Relaxed structures from a DFT study of interstitial O near the interface of amorphous Al2O3 on amorphous InGa3Zn2O8

They can include metastable forms and reference structures, such as a clean host or a free molecule. Learned potentials proposed many of the starting structures, and made any amorphous part.

A periodic cell (Al104Ga60In20O317Zn40), relaxed in HSE06:
541
Lattice="11 11 0 -11 11 0 0 0 25.3497" pbc="T T T"
O -3.164 9.349 0.222
O 7.837 9.316 0.232
Ga -2.673 14.9 0.209
Ga -2.664 4.002 0.288
O 0.27 9.928 0.289
O 0.265 20.855 0.285
In 2.479 3.872 0.363
In 2.513 14.883 0.391
Zn -3.629 11.269 0.622
O 5.555 7.138 0.67
O -5.405 7.171 0.701
Zn 7.523 11.265 0.727
Zn -7.42 11.68 0.666
Zn 3.566 11.68 0.685
Ga -5.51 16.192 0.939
Ga 5.52 16.225 0.945
Ga -1.436 20.051 0.925
Ga 3.405 7.299 0.992
Ga -1.445 9.111 0.951
Ga 3.427 18.311 0.985
O 3.63 5.432 1.126
O 3.666 16.443 1.123
O -2.088 16.469 1.122
O -2.093 5.539 1.207
In -0.053 6.188 1.232
O 1.489 7.717 1.192
O -5.246 14.173 1.181
O 5.776 14.155 1.201
In -0.053 17.168 1.232
O 1.501 18.688 1.172
O -2.07 2.881 1.629
O -2.036 13.851 1.6
O 0.305 0.961 1.741
Zn -0.112 2.852 1.667
O -7.731 10.12 1.75
O 3.263 10.114 1.747
O 0.327 12.009 1.747
O -8.066 13.296 1.664
O 2.952 13.301 1.675
Zn -0.095 13.89 1.667
Zn -9.57 9.673 1.886
Zn 1.42 9.693 1.906
O 8.957 10.504 2.147
O -2.048 10.544 2.151
O -4.767 11.348 2.194
O 6.264 11.331 2.216
O -1.136 7.819 2.341
O -1.144 18.768 2.332
O 0.67 4.477 2.359
O 0.718 15.486 2.351
Ga -4.981 13.098 2.605
Ga 6.041 13.081 2.622
O -7.088 7.808 2.749
O 3.911 7.804 2.75
Zn -2.726 17.39 2.749
O -5.035 5.505 2.784
Zn -2.698 6.454 2.825
O -5.049 16.495 2.773
O -3.785 8.017 3.109
O 7.213 7.979 3.075
Ga -0.74 11.394 3.131
Ga 10.266 11.353 3.141
Zn -2.359 3.706 3.3
Ga -5.409 7.282 3.313
Ga 5.585 7.265 3.322
Zn -2.341 14.66 3.277
Ga -8.207 13.019 3.446
Ga -7.165 9.893 3.461
Ga 3.839 9.875 3.455
In -3.735 10.023 3.471
In 7.27 9.978 3.484
Ga 2.816 13.022 3.459
O 0.359 9.857 3.599
O 0.358 20.816 3.592
O 0.929 6.736 3.905
O -3.747 13.434 3.936
O -6.374 13.539 3.852
O 4.643 13.54 3.86
Zn -6.263 15.568 3.9
Zn 4.759 15.572 3.909
O 0.942 17.73 3.909
Ga -0.297 8.097 3.969
O 7.261 13.446 3.958
Ga -0.309 19.064 3.966
Ga 1.228 4.822 4.077
O -8.16 11.363 4.141
O 2.868 11.36 4.139
Ga 1.248 15.824 4.083
O -1.005 1.803 4.295
O -2.332 5.257 4.343
Zn 2.783 7.134 4.301
O -1.018 12.842 4.287
O -2.334 16.232 4.299
Zn 2.796 18.139 4.299
O 5.403 9.737 4.394
O -5.601 9.771 4.399
O 1.735 2.957 4.574
O 1.747 13.957 4.576
O 3.074 5.207 4.666
O 3.091 16.208 4.674
O -8.059 8.922 5.016
O 2.938 8.918 5.013
O -2.401 10.677 4.959
O 8.602 10.656 4.954
O -5.888 7.221 5.143
O 5.112 7.204 5.147
Zn -9.425 10.333 5.115
Zn 1.591 10.351 5.115
Ga -2.715 12.519 5.215
Ga 8.296 12.506 5.212
O -0.982 8.033 5.639
Ga -5.542 13.453 5.553
Ga 5.477 13.455 5.561
O -5.112 15.256 5.613
O 5.89 15.262 5.63
O -0.988 19.015 5.641
O 0.501 4.695 5.824
O 0.513 15.698 5.826
Zn -0.305 2.895 5.859
Zn -0.313 13.912 5.868
Ga 4.59 8.837 5.964
Ga -6.408 8.852 5.965
O -4.378 12.162 6.118
O 6.633 12.152 6.122
In -3.212 4.979 6.238
In -3.207 15.973 6.205
Zn 4.794 5.843 6.414
Zn 4.791 16.865 6.414
O -2.257 2.85 6.497
In 2.42 3.865 6.513
O -2.262 13.854 6.503
In 2.434 14.865 6.514
Zn -0.27 6.34 6.581
Zn -0.262 17.336 6.595
In -1.901 9.58 6.708
In 9.109 9.57 6.711
O 0.58 10.308 6.702
O -6.97 13.446 6.736
O 4.04 13.444 6.736
O 0.57 21.296 6.708
O -6.48 10.441 6.993
O 4.527 10.429 6.984
O -3.918 9.183 7.242
O 7.09 9.171 7.237
Ga -4.711 10.822 7.376
Ga 6.294 10.809 7.379
O 0.95 2.471 7.452
O -1.823 5.733 7.484
O 1.315 7.071 7.468
O 0.955 13.481 7.452
O -1.826 16.718 7.466
O 1.309 18.069 7.498
O 3.608 5.086 7.733
O -4.704 6.019 7.655
O 3.615 16.092 7.739
O -4.7 17.004 7.651
O -6.792 8.047 7.781
O 4.215 8.039 7.776
Ga 0.85 8.762 7.777
Zn -9.506 11.601 7.778
Zn 1.5 11.612 7.764
Ga 0.848 19.762 7.799
O -2.136 11.266 8.097
O 8.861 11.259 8.09
Ga -6.567 12.926 8.443
Ga 4.438 12.922 8.445
O -0.893 8.844 8.462
In -2.961 13.218 8.495
In 8.035 13.209 8.474
O -0.894 19.866 8.494
Zn 2.865 6.703 8.679
Ga -7.146 9.783 8.669
Ga 3.858 9.775 8.661
O -4.884 12.169 8.698
O 6.118 12.162 8.698
Zn 2.862 17.7 8.707
In -4.834 7.83 8.779
In 6.176 7.819 8.773
O -8.967 9.533 8.924
O 2.035 9.515 8.915
O -7.856 11.744 8.895
O 3.148 11.731 8.875
Ga -5.549 15.831 8.949
Ga 5.439 15.836 8.941
O -3.884 3.988 9.048
O -3.876 14.992 9.07
Ga 0.365 2.743 9.222
Zn -2.219 5.115 9.243
Ga 0.374 13.75 9.221
Zn -2.22 16.134 9.241
O -1.36 3.212 9.526
O -1.345 14.225 9.54
O -5.532 9.703 9.635
O 5.477 9.696 9.621
O 4.485 14.301 9.648
O 0.258 0.88 9.711
O 0.26 11.885 9.711
O -6.513 14.302 9.651
O 1.609 3.957 9.841
Ga 9.601 10.937 9.789
Ga -1.405 10.962 9.803
Ga -1.515 7.914 9.904
O 1.604 14.963 9.858
Ga -1.504 18.92 9.94
O -6.136 6.302 9.967
O 4.873 6.297 9.966
O -3.232 7.327 9.979
O -3.221 18.319 9.973
O -0.95 6.244 10.375
Zn 1.932 11.047 10.355
Zn -9.068 11.066 10.382
O -0.937 17.243 10.374
O 2.113 6.924 10.617
Zn 6.294 11.238 10.559
Zn -4.707 11.25 10.561
O -2.782 12.03 10.573
O 8.219 12.003 10.57
O 2.107 17.915 10.647
Ga 3.084 3.354 10.831
Ga 3.084 14.358 10.831
O -1.207 9.48 10.975
O -1.205 20.485 11.005
In 0.739 5.423 11.156
In 0.724 16.408 11.208
O 3 9.807 11.332
O -8.023 9.809 11.354
O -8.55 12.77 11.547
O 2.459 12.751 11.508
In -1.859 2.583 11.667
Zn -3.149 6.314 11.744
In -1.828 13.617 11.681
Zn -3.154 17.32 11.747
Ga 4.456 6.364 11.763
Ga 4.448 17.375 11.767
Ga 2.215 8.289 11.884
Ga 2.204 19.282 11.911
O -0.032 3.553 11.985
O 3.575 4.669 12.042
O 3.582 15.67 12.04
O -5.666 12.018 12.074
O 5.342 12.028 12.067
O -0.006 14.562 12.075
O -2.802 15.46 12.137
O -2.787 4.454 12.158
O -4.911 6.905 12.426
O 6.085 6.925 12.416
Zn 3.689 11.171 12.519
Zn -7.296 11.137 12.551
O -0.676 1.1 12.842
Ga 1.109 1.545 12.849
Ga -1.128 9.097 12.819
O -0.689 12.079 12.808
Ga 1.088 12.543 12.788
Ga -1.132 20.111 12.861
O 3.501 7.462 12.971
O -2.483 7.844 12.966
O 0.648 8.318 12.976
O 3.518 18.48 12.984
O -2.488 18.853 12.966
O 0.64 19.338 13.007
O 0.66 5.635 13.275
O 0.666 16.665 13.304
Ga -4.788 12.857 13.412
Ga 6.216 12.859 13.412
Ga -4.241 8.244 13.544
Ga 6.76 8.253 13.547
O -8.996 11.074 13.544
O 1.988 11.06 13.508
O -2.948 13.106 13.613
O 8.058 13.116 13.622
Al 0.077 4.053 13.696
O -4.985 14.665 13.685
O 6.02 14.666 13.712
Al -3.153 4.093 13.848
Zn 4.141 4.141 13.774
O -4.408 10.036 13.79
O 6.593 10.046 13.798
Al -3.155 15.095 13.827
Al 0.17 15.075 13.849
Zn 4.152 15.163 13.77
O 1.396 13.802 14.027
O 1.312 2.864 14.081
Al 0.748 7.049 14.254
Al 0.724 18.077 14.292
O -1.256 10.035 14.395
O 9.734 10.034 14.447
O -1.427 4.048 14.611
Ga -1.534 11.961 14.565
Ga 9.475 11.951 14.591
O -1.451 15.02 14.59
O -3.459 5.611 14.816
Al -7.225 7.517 14.83
Al 3.77 7.495 14.803
O -3.476 16.617 14.781
O 4.24 5.711 15.023
O 4.247 16.731 15.022
O -5.165 7.629 15.115
O 5.787 7.622 15.088
O -7.561 9.317 15.095
O 3.392 9.287 15.102
Al 2.053 10.49 15.144
O -5.447 12.357 15.118
O 5.558 12.371 15.118
Al -8.934 10.476 15.177
O 2.126 6.786 15.266
O -0.623 7.293 15.297
Al -4.485 10.843 15.324
Al 6.517 10.855 15.331
O 2.127 17.828 15.269
O -0.645 18.294 15.344
O 3.337 3.437 15.502
O 3.35 14.458 15.5
Al -5.081 5.826 15.644
Al -5.086 16.792 15.619
Al -2.177 6.508 15.736
Al -2.211 17.508 15.737
Al 1.532 13.536 15.8
O 0.87 15.315 15.841
Al 2.572 16.152 15.849
O -0.426 1.915 15.886
Al 1.488 2.512 15.856
Al 2.595 5.127 15.892
Al -0.987 9.01 15.865
O -2.887 11.375 15.908
O 8.105 11.396 15.923
O -0.41 12.919 15.868
O 0.713 9.687 16.043
O -8.652 11.973 16.042
O 2.354 11.978 16.032
Al -1.012 20.006 15.958
O 0.724 20.657 16.043
O 0.897 4.284 16.126
O -2.642 8.24 16.115
Al 4.87 13.741 16.137
O -2.705 19.232 16.081
Al -6.157 13.701 16.16
Al -1.085 3.583 16.404
Al -1.131 14.573 16.37
O -5.193 9.803 16.533
O 5.779 9.817 16.522
O -5.118 15.128 16.47
O 5.891 15.166 16.494
Al 6.62 8.216 16.726
Al -6.86 9.36 16.748
Al 4.116 9.36 16.734
Al -4.314 8.238 16.767
O -1.899 5.216 16.948
O -1.944 16.187 16.921
O -2.808 2.905 16.965
O -6.887 7.645 17.001
O -2.819 13.867 16.962
O 4.153 7.658 17.052
O -4.199 6.404 17.191
O -4.235 17.38 17.157
Al -3.581 4.461 17.36
Al -3.602 15.416 17.354
Al -2.93 12.204 17.484
Al 8.091 12.24 17.483
O 2.73 5.311 17.632
O -8.043 10.201 17.615
O 2.984 10.239 17.633
O -6.573 12.945 17.65
O 4.444 12.986 17.625
O 2.657 16.32 17.593
O 1.661 13.605 17.743
O 1.641 2.52 17.795
Al 1.23 9.667 17.773
Al 1.211 20.632 17.777
Al -8.207 12.03 17.922
Al 2.811 12.075 17.885
Al 2.951 17.985 18.143
O -0.733 20.124 18.095
O -0.573 3.482 18.235
Al 1.265 4.334 18.237
Al 2.986 6.975 18.173
O 1.558 8.003 18.228
O -0.635 9.141 18.188
O -0.564 14.496 18.172
O -4.341 11.59 18.346
O 6.657 11.633 18.332
Al 1.293 15.36 18.337
O 1.494 18.971 18.251
O 6.929 8.54 18.447
O -4.016 8.552 18.497
O -1.506 11.831 18.469
O 9.467 11.835 18.514
Al 0.042 12.836 18.494
Al 0.056 1.813 18.608
O 0.251 5.78 18.583
O -10.012 11.191 18.616
O 1.028 11.266 18.576
O 0.219 16.748 18.585
Al -1.404 5.104 18.929
Al -0.068 7.484 18.944
Al -1.435 16.078 18.945
Al -3.658 17.838 18.917
Al -3.595 6.86 18.971
Al -0.153 18.449 18.961
O -3.347 4.829 19.078
O -1.836 6.927 19.148
O -3.384 15.802 19.067
O -1.91 17.881 19.076
Al -5.735 12.537 19.194
Al 5.277 12.612 19.169
Al 6.469 10.057 19.346
Al 9.541 10.249 19.349
Al -1.406 10.283 19.359
Al -4.503 10.054 19.454
O -6.182 9.351 19.623
O -7.456 11.914 19.632
O 3.545 12.033 19.624
O 4.816 9.359 19.682
O 3.607 17.782 19.747
O 3.518 6.753 19.825
O 1.893 4.185 19.99
O -4.879 6.455 20.137
O 6.048 6.45 20.062
O -4.873 13.889 20.07
O 6.128 13.922 20.123
O 2.004 15.262 20.055
O 8.028 10.046 20.227
O -2.888 10.136 20.247
O 0.571 12.961 20.221
O 0.61 1.871 20.301
Al -4.678 4.71 20.549
Al -9.937 11.13 20.517
Al 1.092 11.251 20.468
Al -4.753 15.688 20.486
Al -5.977 7.837 20.621
Al 4.956 7.804 20.649
O -8.79 9.734 20.609
O 2.279 9.918 20.581
Al 3.982 10.617 20.649
O -5.181 11.46 20.645
O 5.786 11.481 20.609
O -1.136 4.79 20.662
Al 3.054 5.312 20.71
O 0.555 7.495 20.689
Al -7.113 10.473 20.659
O -1.115 15.705 20.668
O 0.285 18.486 20.68
O -0.396 10.324 20.778
Al 3.076 16.498 20.807
O -0.485 21.283 20.777
Al 1.419 14.066 21.24
O -6.466 15.527 21.248
Al 1.353 3.079 21.349
Al 0.018 5.939 21.429
O 4.501 15.596 21.381
Al 1.848 8.479 21.526
O -4.633 8.678 21.532
Al 6.66 12.817 21.485
Al -4.377 12.86 21.487
Al 0.145 16.822 21.534
Al 1.832 19.134 21.536
O 6.266 8.553 21.659
O -7.296 8.146 21.874
O 3.57 8.128 21.908
Al 7.657 9.508 21.884
Al -3.276 9.63 21.902
O 1.912 17.234 21.904
O -3.616 4.795 22.034
O 1.826 5.825 22.003
O 8.351 13.229 22.002
O -2.685 13.361 21.972
O -3.722 15.889 22.003
Al -1.894 3.98 22.137
Al -2.047 15.222 22.132
O -8.239 13.294 22.223
O 2.8 13.468 22.236
O -9.936 11.293 22.321
O 1.09 11.492 22.268
O -0.029 3.525 22.387
O 0.517 14.991 22.395
O 2.254 4.528 22.517
O -6.999 10.861 22.482
O 4.005 10.942 22.482
Al -0.293 10.271 22.613
Al -6.929 14.458 22.638
Al -0.309 21.107 22.595
O -1.789 9.108 22.725
Al 4.246 14.403 22.662
O -1.847 19.997 22.7
O -0.974 6.168 22.797
O 5.72 13.445 22.848
O -5.367 13.501 22.817
O -1.129 17.001 22.775
O 7.152 11.017 22.857
O -3.801 11.114 22.883
O 0.927 8.933 23.045
Al -8.448 11.733 23.041
Al 2.578 11.857 23.044
O 0.885 19.754 23.041
Al -4.257 5.714 23.423
O 5.031 6.34 23.354
O -5.82 6.385 23.387
Al -4.385 16.739 23.414
Al -6.689 7.863 23.476
Al 4.258 7.864 23.49
Al -5.538 10.774 23.497
Al 5.44 10.763 23.546
Al 8.477 12.221 23.484
Al -2.483 12.416 23.474
Al -1.647 7.528 23.564
Al -1.7 18.432 23.553
O 9.991 11.385 23.898
O -0.976 11.525 23.876
O -1.688 14.735 23.93
O -1.773 3.897 24.036
O -3.303 7.098 24.024
O -3.382 18.081 24.02
Al -0.001 3.903 24.083
O -5.525 9.111 24.114
Al 0.073 14.978 24.061
O 5.409 9.104 24.162
O -6.931 14.446 24.426
O 4.109 14.468 24.418
O 2.92 7.981 24.632
O 2.969 18.975 24.623
O -8.86 11.516 24.708
O 2.143 11.566 24.688
Al -5.282 13.595 24.716
Al 1.113 8.425 24.801
Al 5.77 13.555 24.777
O -4.342 15.57 24.806
Al 1.122 19.347 24.78
O -4.327 4.582 24.854
O -5.805 11.825 24.897
O 5.139 11.839 24.903
O 7.561 12.82 24.869
O -3.451 12.938 24.865
O 0.891 5.101 25.011
O -0.659 7.756 25.013
Al -4.348 8.151 25.038
O 0.957 16.158 25.006
O -0.688 18.678 24.991
O 0.51 2.549 25.09
Al 6.624 8.155 25.061
O 0.568 13.614 25.076
Al 0.421 0.71 25.22
Al 0.44 11.776 25.238
